Relaxed surfaces of Ni25Si9 (P-3)

Miller indices refer to the conventional cell with roughly a = 6.6 Å, c = 9.5 Å. A slab's termination, or an adsorbate's site, needn't be the most stable one. Unless it was free, the lattice is the bulk crystal's, which may come from another functional.

A (10-10) slab (50 Ni and 18 Si atoms), relaxed in r2SCAN with the first 24 atoms held:
68
Lattice="6.6211 0 0 0 9.5277 0 0 0 24.1512" pbc="T T F"
Ni 4.159 6.556 9.695
Ni 5.772 2.971 10.842
Ni 0.821 8.887 10.96
Si 1.063 1.691 11.205
Ni 3.311 2.511 11.224
Si 3.311 5 11.224
Ni 5.783 5.475 11.17
Si 5.481 7.836 11.25
Ni 3.311 8.477 11.224
Ni 5.148 0.641 11.337
Ni 1.562 6.556 11.254
Ni 1.284 4.052 11.427
Ni 4.211 6.556 12.724
Ni 2.294 0.641 12.759
Ni 4.5 4.052 12.878
Ni 0 0 13.136
Ni 0 2.433 13.136
Si 0 4.764 13.136
Ni 0 7.095 13.136
Si 2.203 7.836 13.091
Si 4.418 1.691 13.18
Ni 2.122 5.475 13.393
Ni 2.411 2.971 13.547
Ni 4.327 8.887 13.513
Ni 5.515 0.64 7.233
Ni 1.163 4.09 7.23
Si 3.238 4.966 7.285
Ni 1.12 6.509 7.259
Si 5.675 7.806 7.315
Ni 3.187 0.187 7.423
Si 1.206 1.649 7.434
Ni 3.319 2.628 7.422
Ni 3.459 7.248 7.457
Ni 5.425 5.53 7.579
Ni 5.813 2.937 7.843
Ni 0.961 8.911 7.815
Si 4.424 1.713 9.237
Ni 2.044 5.426 9.203
Ni 4.732 8.872 9.167
Ni 6.616 1.052 9.345
Ni 1.721 2.971 9.301
Ni 4.166 4.089 9.291
Si 6.578 4.567 9.274
Ni 6.617 7.023 9.35
Si 2.254 7.836 9.306
Ni 2.484 0.648 9.635
Ni 5.321 5.493 14.838
Ni 1.461 8.873 14.931
Ni 3.322 1.056 15.019
Si 1.143 1.687 15.027
Ni 5.052 2.975 14.994
Ni 3.31 7.012 15.021
Ni 0.852 4.06 15.117
Si 3.28 4.541 15.082
Si 5.559 7.838 15.099
Ni 5.822 0.627 15.354
Ni 0.838 6.547 15.428
Ni 2.481 2.903 16.557
Ni 4.117 8.915 16.635
Si 4.402 1.696 16.945
Ni 6.596 2.555 16.877
Ni 2.334 5.417 16.932
Si 2.226 7.751 16.944
Ni 1.893 0.578 16.983
Si 6.555 5.009 16.957
Ni 4.739 6.544 16.981
Ni 0.021 8.411 16.977
Ni 4.505 4.096 17.062

A (10-10) slab (50 Ni and 18 Si atoms), relaxed in r2SCAN:
68
Lattice="6.6211 0 0 0 9.5277 0 0 0 24.3009" pbc="T T F"
Ni 2.357 3.31 7.217
Si 4.364 1.72 7.284
Si 0.23 4.855 7.274
Ni 2.571 5.719 7.261
Ni 2.187 0.91 7.424
Ni 5.096 6.463 7.356
Ni 4.272 8.892 7.429
Ni 0.061 2.351 7.479
Ni 4.751 3.963 7.528
Ni 0.15 9.095 7.521
Si 2.184 8.116 7.564
Ni 0.887 6.66 8.731
Ni 5.389 0.751 9.099
Ni 1.174 4.095 9.133
Si 3.359 4.751 9.121
Si 5.56 7.859 9.117
Ni 3.428 7.06 9.228
Si 1.137 1.635 9.332
Ni 3.328 2.433 9.28
Ni 5.489 5.46 9.508
Ni 3.109 9.487 9.479
Ni 5.745 3.016 9.712
Ni 0.789 8.942 9.91
Ni 2.085 5.489 10.917
Ni 0.003 6.922 11.146
Si 2.295 7.815 11.11
Ni 4.885 8.856 11.086
Si 4.428 1.722 11.175
Ni 1.793 2.965 11.211
Ni 4.127 4.06 11.185
Si 0.025 4.536 11.238
Ni 6.618 1.214 11.256
Ni 4.205 6.52 11.56
Ni 2.557 0.661 11.7
Ni 0.753 8.867 12.601
Ni 5.726 3.008 12.741
Ni 3.314 8.314 13.045
Si 3.285 4.992 13.063
Ni 5.805 5.468 13.116
Ni 1.518 6.563 13.09
Si 5.504 7.806 13.126
Ni 5.047 0.672 13.215
Si 1.015 1.713 13.19
Ni 3.308 2.606 13.155
Ni 1.225 4.039 13.384
Ni 2.522 0.586 14.391
Ni 4.187 6.512 14.589
Ni 0.201 0.041 14.822
Ni 4.442 4.068 14.793
Ni 6.604 7.095 15.021
Si 2.173 7.892 14.969
Ni 6.503 2.468 15.073
Si 4.372 1.668 15.184
Si 6.573 4.776 15.18
Ni 2.136 5.433 15.168
Ni 4.543 8.776 15.202
Ni 2.424 2.867 15.57
Si 1.127 1.412 16.737
Ni 3.16 0.432 16.78
Ni 5.18 5.565 16.773
Ni 3.249 7.176 16.822
Ni 5.66 0.636 16.872
Ni 4.835 3.065 16.945
Ni 1.123 8.617 16.877
Ni 0.739 3.809 17.04
Si 3.081 4.673 17.027
Si 5.568 7.807 17.017
Ni 0.954 6.218 17.084

A (0001) slab (50 Ni and 18 Si atoms), relaxed in r2SCAN with the first 34 atoms held:
68
Lattice="6.6211 0 0 -3.3106 5.7341 0 0 0 31.9545" pbc="T T F"
Si 1.063 1.93 11.653
Si -2.17 3.848 11.653
Si 1.107 5.689 11.653
Ni 0 0 12.394
Ni 3.311 1.911 12.472
Ni -0.849 2.293 12.933
Ni 1.749 3.852 12.933
Ni -0.9 5.322 12.933
Ni 4.5 0.257 14.014
Ni 1.284 1.709 14.014
Ni 4.148 3.768 14.014
Si 0 3.823 14.489
Si 0 0 14.725
Si 3.311 1.911 14.961
Ni -0.838 1.966 15.437
Ni 2.027 4.026 15.437
Ni -1.189 5.477 15.437
Ni 4.211 0.412 16.518
Ni 1.562 1.882 16.518
Ni 4.159 3.441 16.518
Ni 0 3.823 16.978
Ni 0 0 17.056
Si 2.203 0.045 17.798
Si 5.481 1.886 17.798
Si 2.248 3.804 17.798
Ni 3.311 1.911 18.439
Ni 0.821 2.175 18.849
Ni -1.837 3.936 18.849
Ni 1.016 5.357 18.849
Ni 0 0 19.489
Ni 2.294 0.377 20.13
Ni 5.148 1.798 20.13
Ni 2.49 3.559 20.13
Ni 0 3.823 20.539
Ni 4.071 0.606 7.055
Ni 1.8 1.906 7.055
Ni 4.061 3.223 7.055
Ni 0 0 7.687
Ni 0 3.823 7.752
Si 2.205 0.041 8.245
Si 5.483 1.889 8.245
Si 2.244 3.804 8.245
Ni 3.311 1.911 9.039
Ni 0.858 2.07 9.298
Ni -1.947 3.956 9.298
Ni 1.089 5.443 9.298
Ni 0 0 10.062
Ni 2.297 0.336 10.606
Ni 5.182 1.822 10.606
Ni 2.453 3.577 10.606
Ni 0 3.823 10.904
Si 1.052 1.905 21.197
Si -2.187 3.87 21.197
Si 1.134 5.693 21.197
Ni 0 0 22.018
Ni 3.311 1.911 21.998
Ni -0.872 2.311 22.42
Ni 1.745 3.823 22.42
Ni -0.873 5.334 22.42
Ni 4.513 0.171 23.608
Ni 1.202 1.74 23.608
Ni 4.216 3.823 23.608
Si 0 3.823 24.003
Si 3.311 1.911 24.419
Si 0 0 24.453
Ni -1.05 2.003 24.823
Ni 2.101 3.823 24.823
Ni -1.05 5.642 24.823

A (10-11) slab (75 Ni and 27 Si atoms), relaxed in r2SCAN with the first 40 atoms held:
102
Lattice="6.6211 0 0 3.3106 11.1201 0 0 0 28.3833" pbc="T T F"
Ni 2.027 0.853 11.285
Ni 9.083 8.935 11.478
Ni 6.621 8.343 11.567
Ni 7.637 4.463 11.903
Ni 3.311 5.207 11.91
Ni 5.605 5.95 11.918
Ni 4.159 1.478 12.343
Ni 6.621 2.07 12.253
Ni 4.594 9.56 12.536
Si 2.248 2.762 12.692
Si 7.728 6.633 12.821
Si 6.621 10.476 12.851
Ni 9.094 10.912 13.049
Ni 4.784 3.73 13.121
Ni 3.311 7.291 13.165
Ni 1.562 0.674 13.679
Ni 5.721 7.54 13.795
Ni 7.81 8.811 13.779
Ni 2.49 4.634 14.104
Ni 6.621 5.121 14.09
Si 5.481 1.773 14.335
Si 4.451 5.683 14.398
Si 3.311 9.288 14.367
Ni 3.311 2.335 14.644
Ni 7.442 2.823 14.629
Ni 7.521 11.036 14.938
Ni 5.432 9.765 14.954
Ni 8.37 6.782 15.055
Ni 6.621 0.165 15.569
Ni 5.148 3.726 15.613
Ni 4.148 7.665 15.684
Si 2.203 0.823 15.913
Si 6.621 8.1 15.883
Si 7.684 4.694 16.042
Ni 8.648 9.017 16.198
Ni 5.772 5.978 16.391
Ni 3.311 5.387 16.48
Ni 4.327 1.507 16.816
Ni 6.621 2.25 16.823
Ni 2.294 2.993 16.831
Ni 6.271 8.089 7.128
Ni 3.928 7.323 7.195
Ni 8.571 8.842 7.322
Ni 7.369 4.392 7.62
Ni 3.231 5.061 7.557
Ni 4.741 1.201 7.699
Si 5.562 5.814 7.739
Si 6.711 2.284 7.916
Si 4.457 9.474 7.888
Ni 2.529 2.787 8.092
Ni 8.034 6.665 8.119
Ni 6.636 10.225 8.257
Ni 4.967 3.63 8.545
Ni 1.22 0.593 8.779
Ni 9.132 10.445 8.916
Ni 5.766 7.549 9.329
Ni 3.256 8.034 9.264
Si 3.303 1.132 9.392
Si 2.15 4.712 9.488
Si 7.711 8.647 9.506
Ni 6.602 5.282 9.752
Ni 4.165 5.702 9.76
Ni 5.442 1.62 10.022
Ni 0.944 2.823 10.027
Ni 5.016 9.739 10.147
Ni 3.354 3.106 10.627
Ni 8.409 6.674 10.69
Ni 7.455 10.639 10.754
Si 5.514 3.763 10.966
Si 3.307 11.084 10.986
Si 4.361 7.637 11.172
Ni 6.617 10.243 17.194
Ni 4.136 9.611 17.294
Ni 7.889 6.582 17.468
Si 8.883 10.92 17.675
Si 4.408 3.681 17.77
Si 3.327 7.476 17.766
Ni 1.404 0.733 18.025
Ni 5.776 7.92 17.985
Ni 6.575 4.337 18.102
Ni 8.23 8.82 18.518
Ni 2.375 4.592 18.707
Ni 4.489 5.831 18.72
Ni 5.726 1.704 18.935
Ni 3.317 2.072 18.903
Si 1.156 2.696 19.209
Si 5.48 9.954 19.245
Si 6.647 6.284 19.359
Ni 7.519 10.826 19.749
Ni 3.357 10.683 19.8
Ni 2.145 6.815 19.899
Ni 4.128 8.238 19.865
Ni 4.993 3.815 20.159
Ni 6.648 8.339 20.36
Ni 2.058 0.778 20.49
Ni 7.409 4.585 20.625
Si 8.771 9.02 20.701
Si 3.231 5.127 20.82
Si 4.427 1.668 20.875
Ni 5.169 6.272 21
Ni 6.723 2.197 21.098
Ni 2.587 3.021 21.074

A (01-11) slab (75 Ni and 27 Si atoms), relaxed in r2SCAN with the first 43 atoms held:
102
Lattice="6.6211 0 0 -3.3106 11.1201 0 0 0 28.7954" pbc="T T F"
Ni 1.473 0.379 11.464
Ni 0 4.122 11.573
Ni -1.189 7.781 11.903
Si 4.374 3.411 11.98
Si 3.311 7.038 12.049
Si 2.248 10.666 12.119
Ni 1.189 6.296 12.196
Ni 0 9.954 12.525
Ni 1.837 2.578 12.634
Ni 4.131 1.286 12.972
Ni 2.027 8.529 13.146
Ni -2.462 9.757 13.09
Ni 3.311 5.041 13.251
Ni -0.9 5.715 13.326
Ni 0 1.071 13.41
Si 1.107 4.429 13.672
Si 2.17 0.535 13.762
Si 0 7.822 13.809
Ni 5.605 3.311 13.853
Ni 4.148 7.443 14.101
Ni 1.562 10.561 14.426
Ni 3.311 2.957 14.506
Ni 1.749 6.473 14.586
Ni -0.838 9.591 14.911
Ni 1.016 2.602 15.159
Si 4.451 5.378 15.249
Si 3.311 9.212 15.203
Si 5.514 1.484 15.34
Ni 0 4.842 15.602
Ni 0.9 0.199 15.685
Ni 3.311 0.872 15.76
Ni -0.849 7.277 15.921
Ni 1.284 8.505 15.865
Ni 2.49 4.627 16.039
Ni 4.784 3.335 16.377
Ni 3.311 7.079 16.486
Ni 2.122 10.738 16.816
Si 1.063 6.367 16.892
Si 2.248 2.503 17.032
Si 0 9.995 16.962
Ni -2.122 9.253 17.109
Ni 0 1.791 17.438
Ni -1.473 5.535 17.547
Ni 2.013 4.99 7.123
Si 0.071 3.865 7.259
Ni 4.463 3.421 7.352
Si -1.198 7.715 7.366
Ni 3.33 6.955 7.747
Ni 1.926 10.781 7.883
Ni 0.804 6.948 8.131
Ni -1.201 5.564 8.229
Ni -2.451 9.486 8.176
Ni 2.281 2.797 8.319
Ni -0.097 1.901 8.365
Ni -0.007 9.334 8.419
Si 4.234 1.516 8.611
Si 2.169 8.69 8.782
Ni 2.148 0.428 8.931
Si 3.358 4.846 8.886
Ni 0.859 4.556 9.243
Ni -1.764 7.585 9.579
Ni 5.121 3.499 9.664
Ni 3.27 11.053 9.723
Ni 2.421 6.612 9.999
Ni 0.912 10.841 10.243
Si 1.1 2.416 10.297
Si -0.007 6.294 10.294
Si -1.145 9.665 10.383
Ni 3.295 1.933 10.643
Ni 0.873 8.406 10.726
Ni 3.276 8.977 10.87
Ni 2.466 4.315 11.013
Ni 4.592 5.527 10.956
Ni 5.787 1.684 11.16
Ni 0.813 4.204 17.867
Ni 4.153 1.615 18.05
Ni 2.029 0.399 18.052
Ni 0.039 7.997 18.151
Ni 3.272 4.082 18.267
Ni 2.458 8.689 18.278
Si -2.183 7.365 18.638
Si 5.446 3.478 18.685
Si 3.284 10.855 18.737
Ni 2.291 6.312 18.77
Ni 0.879 10.422 19.002
Ni -0.028 5.895 19.398
Ni -1.544 9.444 19.408
Ni 1.55 2.39 19.477
Ni 5.729 1.434 19.976
Ni 4.33 5.495 20.08
Si 3.323 0.98 20.224
Si 2.037 4.48 20.165
Si 1.131 8.312 20.185
Ni 3.94 3.108 20.388
Ni -0.176 3.849 20.598
Ni 3.306 7.714 20.614
Ni 1.198 0.331 20.672
Ni 2.51 10.075 20.792
Ni -0.883 7.547 20.851
Ni 1.375 6.309 21.215
Ni -0.023 10.03 21.227
Si -2.128 9.348 21.63

A (2-1-11) slab (100 Ni and 36 Si atoms), relaxed in r2SCAN with the first 49 atoms held:
136
Lattice="11.4681 0 0 5.7341 10.0864 0 0 0 26.3635" pbc="T T F"
Ni 5.734 1.211 10.916
Ni 1.911 1.285 10.941
Ni 7.7 4.36 11.123
Ni 9.67 7.911 11.299
Si 9.557 3.191 11.603
Si 7.62 6.69 11.612
Si 11.513 6.679 11.643
Si 3.848 0.137 11.749
Si 11.423 0.148 11.718
Si 7.664 0.162 11.676
Si 5.734 3.413 11.681
Si 3.804 6.664 11.685
Si 13.379 3.636 11.758
Ni 7.533 9.002 12.063
Ni 3.768 2.466 12.239
Ni 9.557 5.542 12.42
Ni 5.734 5.615 12.446
Ni 11.845 8.852 12.495
Ni 11.726 2.351 12.57
Ni 9.586 1.146 12.744
Ni 7.443 2.32 12.66
Ni 15.027 8.788 12.679
Ni 13.379 6.921 12.9
Ni 3.441 4.828 13.071
Ni 11.88 4.811 13.119
Ni 5.734 7.913 13.244
Ni 2.293 0.912 13.418
Ni 5.322 0.929 13.369
Ni 9.557 8.905 13.589
Ni 7.616 4.594 13.744
Ni 9.76 3.42 13.829
Ni 7.909 7.039 13.809
Ni 5.477 3.389 13.918
Ni 11.468 0.125 14.043
Ni 11.091 6.975 13.994
Ni 7.645 0.198 14.068
Ni 1.966 3.274 14.25
Ni 3.936 6.825 14.426
Si 3.823 2.104 14.73
Si 13.354 5.603 14.739
Si 11.468 2.327 14.808
Si 5.779 5.592 14.77
Si 9.538 5.578 14.812
Si 11.423 9.148 14.845
Si 7.664 9.162 14.804
Si 7.645 2.55 14.885
Si 15.316 9.137 14.877
Ni 13.267 7.915 15.19
Ni 9.502 1.38 15.366
Ni 17.022 10.055 7.242
Ni 3.767 0.828 7.342
Ni 5.009 2.933 7.297
Ni 2.467 2.985 7.303
Ni 5.607 5.375 7.717
Ni 9.704 5.6 7.656
Ni 7.756 9.181 7.684
Ni 7.61 6.744 7.769
Ni 11.495 2.25 7.932
Ni 11.249 9.005 7.881
Ni 7.548 2.351 7.951
Ni 13.374 5.567 8.11
Si 11.479 4.466 8.378
Si 7.671 4.616 8.446
Si 5.746 7.764 8.415
Ni 15.307 8.905 8.432
Si 5.639 1.142 8.54
Si 9.532 1.189 8.489
Si 3.766 4.365 8.486
Si 9.506 7.769 8.522
Si 13.273 7.832 8.451
Si 1.937 1.223 8.572
Ni 7.527 0.02 8.995
Ni 9.525 3.514 9.057
Ni 3.851 6.598 9.235
Ni 11.424 6.686 9.233
Ni 5.982 3.442 9.438
Ni 13.151 3.432 9.532
Ni 6.123 9.941 9.463
Ni 9.362 9.857 9.542
Ni 3.841 2.237 9.62
Ni 7.627 8.043 9.834
Ni 9.12 5.905 9.933
Ni 6.196 5.909 9.966
Ni 11.528 8.945 10.18
Ni 8.029 2.026 10.302
Ni 11.02 2.018 10.279
Ni 9.555 0.007 10.493
Ni 13.344 5.702 10.649
Ni 4.03 4.518 10.706
Ni 11.187 4.506 10.718
Ni 13.76 8.145 10.652
Ni 5.308 8.06 10.835
Ni 3.829 4.486 15.563
Ni 11.477 4.554 15.621
Ni 6.17 7.719 15.674
Ni 3.86 0.042 15.835
Ni 1.698 1.216 15.778
Ni 6.013 1.235 15.77
Ni 9.175 7.686 15.827
Ni 7.648 5.748 15.987
Ni 6.166 3.731 16.199
Ni 9.179 3.714 16.178
Ni 11.401 6.923 16.312
Ni 13.824 9.918 16.546
Ni 16.747 9.903 16.506
Ni 15.336 7.708 16.636
Ni 4.058 2.312 16.949
Ni 13.363 3.482 16.867
Ni 13.533 5.944 16.946
Ni 11.22 2.29 17.053
Ni 7.632 9.225 17.246
Ni 5.517 5.838 17.318
Ni 11.519 9.164 17.261
Ni 7.68 2.227 17.412
Ni 9.694 5.719 17.476
Si 3.778 4.516 17.896
Si 7.674 4.555 17.937
Si 13.427 8.054 17.917
Si 9.534 1.116 18.037
Si 1.969 1.362 17.998
Si 11.56 4.579 17.978
Si 9.678 7.997 18.03
Si 5.738 8.074 18.037
Si 5.728 1.3 18.126
Ni 7.654 6.92 18.076
Ni 3.839 0.18 18.377
Ni 9.64 3.386 18.53
Ni 5.714 3.521 18.539
Ni 11.701 6.813 18.612
Ni 15.325 9.062 18.682
Ni 7.506 0.145 18.821
Ni 11.598 0.343 18.762
Ni 15.103 6.644 18.775
Ni 3.272 2.741 19.176
Ni 12.19 2.776 19.201
Ni 13.431 4.881 19.158

A (10-12) slab (75 Ni and 27 Si atoms), relaxed in r2SCAN with the first 37 atoms held:
102
Lattice="6.6211 0 0 0 14.9095 0 0 0 24.8972" pbc="T T F"
Si 3.311 7.512 10.579
Ni 4.211 10.595 10.654
Si 5.481 12.547 10.697
Si 1.107 2.725 10.868
Ni 5.337 8.273 11.178
Ni 3.311 12.976 11.174
Ni 0 10.622 11.332
Ni 0.821 13.441 11.32
Ni 2.49 0.414 11.421
Ni 3.311 3.233 11.41
Ni 0 0.879 11.568
Ni 4.594 5.582 11.564
Si 2.203 11.13 11.873
Si 4.451 1.308 12.045
Ni 5.721 3.26 12.087
Si 0 6.343 12.163
Ni 0.849 8.514 12.383
Ni 1.189 4.466 12.491
Ni 2.473 6.689 12.494
Ni 3.311 9.102 12.493
Ni 5.148 13.97 12.546
Ni 1.749 2.129 13.027
Ni 4.327 11.478 12.951
Si 5.558 9.611 13.135
Si 3.311 4.722 13.203
Ni 0 12.177 13.203
Si 1.063 14.743 13.27
Ni 4.872 7.315 13.379
Ni 2.294 12.876 13.455
Ni 3.311 0.342 13.913
Ni 4.148 2.755 13.912
Ni 5.432 4.979 13.915
Ni 1.473 10.384 13.86
Ni 5.772 0.93 14.023
Si 0 3.101 14.243
Ni 0.9 6.184 14.318
Si 2.17 8.136 14.361
Ni 0.98 14.899 7.172
Si 2.154 1.893 7.33
Si 4.487 6.985 7.348
Ni 6.618 2.501 7.526
Ni 1.976 12.695 7.633
Ni 3.391 0.052 7.724
Ni 4.201 2.792 7.699
Ni 5.748 4.831 7.817
Ni 3.281 5.174 7.798
Ni 6.599 7.578 7.855
Ni 1.38 9.961 7.931
Si 5.531 0.637 8.102
Ni 2.472 7.55 8.346
Si 1.127 5.7 8.407
Si 3.374 10.84 8.445
Ni 4.16 12.909 8.744
Ni 1.773 3.519 8.84
Ni 4.453 8.886 8.795
Ni 5.83 11.159 8.783
Ni 6.6 13.553 8.907
Ni 0.945 1.002 9.329
Ni 5.089 6.544 9.463
Si 6.597 9.173 9.491
Si 2.236 14.047 9.47
Ni 3.251 1.686 9.553
Si 4.341 4.238 9.568
Ni 1.528 11.719 9.709
Ni 5.563 2.373 9.808
Ni 2.143 9.381 10.217
Ni 4.768 14.822 10.156
Ni 6.62 4.749 10.269
Ni 0.865 7.2 10.251
Ni 2.468 5.34 10.353
Si 4.417 13.223 14.575
Ni 2.03 3.876 14.834
Ni 0.017 8.566 14.794
Ni 4.136 9.007 14.949
Ni 3.313 6.255 15.026
Ni 5.747 10.925 15.058
Ni 6.553 13.768 15.128
Ni 1.299 1.232 15.208
Ni 3.302 11.347 15.192
Si 5.556 6.721 15.57
Si 1.126 11.848 15.621
Ni 2.371 13.807 15.664
Si 3.397 1.964 15.933
Ni 4.182 4.11 15.981
Ni 6.609 4.705 16.148
Ni 5.74 2.303 16.164
Ni 4.535 0.022 16.285
Ni 1.758 9.546 16.256
Ni 1.195 7.13 16.48
Si 2.264 5.165 16.82
Ni 4.923 12.519 16.837
Si 0.054 0.398 16.942
Ni 3.407 7.951 16.913
Ni 1.496 2.94 16.962
Ni 5.835 8.554 16.991
Si 4.308 10.207 16.962
Ni 4.519 5.96 17.331
Ni 0.033 10.866 17.346
Ni 2.24 0.612 17.391
Ni 2.508 11.485 17.52
Ni 0.798 13.24 17.49
Si 3.18 13.582 17.797

A (01-12) slab (75 Ni and 27 Si atoms), relaxed in r2SCAN with the first 38 atoms held:
102
Lattice="6.6211 0 0 0 14.9095 0 0 0 25.0192" pbc="T T F"
Si 4.418 1.115 10.511
Ni 5.059 3.346 10.701
Si 2.248 10.903 10.654
Ni 0.821 12.827 10.886
Ni 2.294 0.12 11.05
Ni 4.594 5.686 11.239
Ni 0 10.365 11.272
Ni 5.432 8.107 11.401
Ni 3.311 12.768 11.37
Si 1.14 2.531 11.688
Ni 2.462 4.545 11.697
Ni 0 0 11.784
Si 3.311 7.455 11.784
Ni 4.159 10.364 11.871
Si 5.481 12.378 11.88
Ni 3.311 2.141 12.197
Ni 1.189 6.802 12.167
Ni 0 4.545 12.295
Ni 2.027 9.224 12.328
Ni 4.327 14.79 12.517
Ni 5.8 2.082 12.681
Si 4.374 4.007 12.913
Ni 1.562 11.563 12.867
Si 2.203 13.794 13.056
Si 0 8.774 13.187
Ni 1.473 0.974 13.426
Ni 5.721 6.626 13.426
Ni 3.311 5.965 13.577
Ni 4.148 8.512 13.587
Ni 5.783 10.808 13.644
Ni 0 13.355 13.655
Ni 1.837 3.436 13.806
Ni 4.211 12.694 13.806
Si 3.311 10.546 14.045
Si 1.107 5.526 14.176
Si 5.558 0.404 14.318
Ni 1.749 7.757 14.365
Ni 4.131 2.328 14.551
Si 5.432 6.588 7.15
Ni 4.227 8.524 7.478
Ni 0.011 8.473 7.641
Ni 5.492 10.696 7.575
Ni 3.303 6.023 7.743
Ni 2.033 3.834 7.806
Ni 1.542 1.394 7.882
Si 6.517 2.866 8.04
Ni 5.743 0.261 8.105
Ni 0.804 6.113 8.136
Ni 3.226 10.563 8.147
Si 4.469 13.006 8.055
Si 2.155 8.051 8.151
Ni 4.358 2.355 8.421
Ni 6.617 12.628 8.532
Ni 5.397 4.765 8.573
Ni 3.358 0.048 8.748
Ni 0.995 10.451 8.821
Ni 2.457 12.637 9.025
Si 1.062 14.491 9.171
Ni 4.884 7.111 9.302
Si 5.528 9.378 9.409
Si 3.361 4.394 9.486
Ni 4.733 11.47 9.797
Ni 2.481 2.283 9.851
Ni 0.792 4.072 9.868
Ni 0.009 1.553 9.969
Ni 2.424 6.393 9.988
Ni 3.309 8.948 9.979
Ni 0.885 8.3 10.109
Ni 5.212 13.917 10.141
Si 0.029 6.104 10.372
Ni 5.585 4.572 14.716
Ni 1.298 10.096 14.915
Ni 6.569 2.293 14.977
Ni 3.309 14.793 14.959
Ni 2.156 12.496 15.078
Ni 5.791 8.952 15.305
Si 4.449 6.96 15.383
Si 2.111 1.865 15.541
Ni 3.278 4.432 15.496
Si 0.015 11.89 15.463
Ni 0.864 14.721 15.484
Ni 4.485 11.255 15.784
Ni 0.053 6.527 15.923
Ni 3.322 8.935 15.993
Ni 5.298 13.664 15.965
Ni 0.997 4.235 16.197
Ni 2.469 6.499 16.354
Si 5.28 3.289 16.634
Si 1.116 8.432 16.624
Ni 4.782 1.065 16.69
Si 3.256 13.18 16.937
Ni 4.795 5.465 17.026
Ni 2.457 10.964 17.122
Ni 3.059 2.832 17.235
Ni 0.045 10.374 17.172
Ni 2.354 0.327 17.311
Ni 0.569 2.057 17.307
Ni 0.915 12.891 17.272
Ni 5.391 7.994 17.393
Si 6.558 14.847 17.61
Si 4.475 10.01 17.713
Ni 5.146 12.208 17.886

A (10-13) slab (100 Ni and 36 Si atoms), relaxed in r2SCAN with the first 49 atoms held:
136
Lattice="6.6211 0 0 3.3106 19.6645 0 0 0 25.1342" pbc="T T F"
Ni 5.059 4.41 10.522
Ni 6.621 15.412 10.722
Ni 5.783 8.989 10.848
Ni 4.131 15.841 10.953
Ni 6.621 2.489 11.059
Ni 4.159 10.803 11.079
Si 5.514 13.468 11.066
Si 6.621 6.924 11.178
Si 1.107 0.381 11.29
Ni 2.462 3.046 11.277
Ni 6.621 11.36 11.297
Ni 5.8 17.672 11.403
Ni 0.838 4.86 11.508
Ni 3.311 18.102 11.634
Ni 8.183 9.439 11.834
Ni 3.311 0.779 11.917
Si 3.311 5.138 11.898
Ni 2.122 7.044 11.925
Si 2.248 11.74 12.023
Ni 7.637 13.609 12.189
Si 7.761 18.435 12.182
Ni 8.458 16.132 12.256
Ni 4.594 3.058 12.506
Ni 4.211 8.153 12.546
Ni 5.721 0.68 12.588
Ni 5.337 5.775 12.628
Ni 3.311 14.249 12.567
Ni 4.784 12.365 12.878
Ni 5.605 14.889 12.945
Si 5.481 10.063 12.952
Si 4.374 16.757 13.111
Ni 1.189 1.789 13.209
Si 6.621 3.695 13.236
Ni 6.621 8.054 13.217
Ni 5.059 19.058 13.3
Ni 3.311 10.396 13.5
Ni 2.473 3.973 13.626
Ni 7.442 10.825 13.731
Si 2.203 8.452 13.844
Ni 6.621 17.137 13.837
Ni 7.47 5.787 13.857
Si 3.311 1.908 13.956
Ni 3.311 6.344 14.075
Si 7.728 15.029 14.068
Ni 9.083 17.695 14.055
Ni 2.49 12.656 14.181
Ni 7.459 19.508 14.286
Ni 6.621 13.085 14.412
Ni 4.872 4.423 14.612
Ni 6.579 4.976 7.147
Ni 4.23 18.161 7.136
Ni 5.369 15.955 7.252
Ni 1.365 2.819 7.43
Si 2.089 0.411 7.534
Ni 2.324 5.185 7.509
Si 7.799 7.097 7.64
Ni 6.628 18.146 7.683
Ni 1.824 9.394 7.817
Ni 7.615 11.829 7.848
Si 6.647 13.897 7.778
Ni 6.59 0.866 8.053
Ni 2.461 14.027 8.131
Ni 4.176 1.061 8.193
Si 8.796 18.531 8.192
Si 3.208 11.87 8.325
Ni 7.546 15.929 8.255
Si 4.532 5.429 8.379
Ni 3.335 7.483 8.378
Ni 5.775 7.909 8.439
Ni 5.777 3.122 8.489
Ni 3.316 16.433 8.596
Ni 3.366 3.428 8.746
Ni 4.199 9.828 8.713
Si 6.512 10.092 8.938
Ni 4.789 14.46 9.017
Ni 5.358 12.075 9.064
Ni 6.674 5.79 9.275
Si 5.583 16.825 9.276
Si 1.142 3.772 9.423
Ni 4.269 18.681 9.44
Ni 1.908 1.519 9.514
Ni 7.878 8.107 9.744
Ni 2.481 5.627 9.831
Ni 7.497 13.163 9.813
Ni 6.585 19.238 9.805
Ni 1.978 10.726 9.853
Ni 8.102 17.4 10.09
Ni 5.545 0.213 10.203
Si 8.799 15.067 10.175
Si 4.388 2.126 10.292
Ni 4.513 6.789 10.435
Ni 3.312 13.027 10.417
Si 3.318 8.713 10.455
Si 6.608 0.107 14.672
Ni 5.42 2.042 14.683
Ni 3.311 15.47 14.718
Si 5.529 6.704 14.843
Ni 4.396 8.629 14.922
Ni 5.132 11.107 15.036
Si 4.443 13.434 14.954
Ni 0.906 3.123 15.277
Ni 6.651 9.283 15.345
Ni 5.751 15.323 15.324
Ni 4.638 17.742 15.272
Ni 2.058 0.702 15.362
Ni 1.384 7.335 15.588
Si 2.151 5.059 15.721
Ni 2.36 9.828 15.689
Si 7.659 11.674 15.86
Ni 3.329 3.101 16.077
Ni 8.458 14.032 16.115
Ni 7.891 16.404 16.071
Si 6.728 18.373 16.175
Ni 6.552 5.384 16.367
Ni 9.044 18.639 16.413
Ni 3.309 12.07 16.537
Ni 4.165 0.879 16.643
Ni 4.124 5.696 16.594
Ni 6.595 1.301 16.742
Si 5.544 3.372 16.658
Si 3.418 16.611 16.822
Ni 5.761 7.758 16.934
Si 4.457 9.97 16.935
Ni 5.696 12.564 16.879
Ni 4.162 14.46 17.007
Ni 3.35 7.974 17.055
Ni 5.632 16.649 17.288
Ni 4.777 19.046 17.298
Si 2.118 1.62 17.446
Si 6.603 14.589 17.363
Ni 1.168 3.648 17.533
Ni 6.615 10.372 17.471
Si 7.845 8.462 17.583
Ni 1.817 6.175 17.661
Ni 7.877 12.549 17.885
Ni 2.405 10.351 17.996
